Relaxed surfaces of CsAuIn3Tl (P4/nmm)

Miller indices refer to the conventional cell with roughly a = 4.8 Å, c = 15.9 Å. A slab's termination, or an adsorbate's site, needn't be the most stable one. Unless it was free, the lattice is the bulk crystal's, which may come from another functional.

A (302) slab (14 Au, 14 Cs, 42 In and 14 Tl atoms), relaxed in r2SCAN+rVV10 with the first 42 atoms held:
84
Lattice="4.8042 0 0 0 48.0204 0 0 0 30.1443" pbc="T T F"
Tl 0 19.774 12.54
In 2.402 43.523 12.487
Au 2.402 32.236 12.633
Au 0 45.075 12.804
Tl 2.402 9.516 12.897
In 0 33.787 12.95
In 2.402 46.579 13.111
In 0 11.349 13.271
Cs 0 23.975 13.398
Cs 2.402 37.008 13.608
In 2.402 1.614 13.735
In 0 14.405 13.895
Tl 0 3.447 14.109
In 2.402 27.196 14.056
Au 2.402 15.908 14.202
Au 0 28.748 14.373
In 0 17.46 14.519
Tl 2.402 41.209 14.466
In 2.402 30.251 14.68
In 0 43.042 14.84
Cs 0 7.648 14.967
Cs 2.402 20.681 15.177
In 2.402 33.307 15.304
In 0 46.098 15.464
In 2.402 10.869 15.625
Tl 0 35.14 15.678
Au 2.402 47.602 15.771
Au 0 12.42 15.942
Tl 2.402 24.882 16.035
In 0 1.133 16.088
In 2.402 13.924 16.249
In 0 26.715 16.409
Cs 0 39.341 16.536
Cs 2.402 4.354 16.746
In 2.402 16.98 16.873
In 0 29.771 17.033
Tl 0 18.813 17.247
In 2.402 42.562 17.194
Au 2.402 31.274 17.34
Au 0 44.114 17.511
Tl 2.402 8.555 17.604
In 0 32.826 17.657
Tl 2.402 10.962 7.684
In 0 12.638 8.565
In 0 15.418 9.173
Tl 2.402 42.659 9.31
Au 2.402 16.863 9.683
In 0 18.322 9.814
Cs 2.402 21.354 9.794
Cs 0 9.007 9.896
In 0 44.357 10.075
In 0 47.135 10.718
In 2.402 11.862 10.784
Tl 2.402 25.953 11.147
Au 2.402 0.555 11.163
In 0 2.053 11.285
Au 0 13.381 11.325
Cs 0 40.666 11.379
Cs 2.402 4.982 11.456
In 2.402 14.853 11.592
In 0 27.864 11.683
In 2.402 17.951 12.26
In 0 30.764 12.263
In 0 10.377 17.885
In 2.402 45.585 17.881
In 2.402 0.465 18.461
In 0 13.475 18.552
Cs 0 23.347 18.689
Au 2.402 14.948 18.819
Cs 2.402 35.684 18.765
In 2.402 26.276 18.859
Tl 0 2.376 18.997
Au 0 27.773 18.981
In 0 16.467 19.36
In 2.402 29.214 19.426
In 2.402 31.992 20.07
Cs 2.402 19.322 20.248
In 2.402 10.007 20.331
Cs 0 6.974 20.351
Au 0 11.466 20.461
Tl 0 33.69 20.834
In 2.402 12.911 20.972
In 2.402 15.691 21.579
Tl 0 17.367 22.46
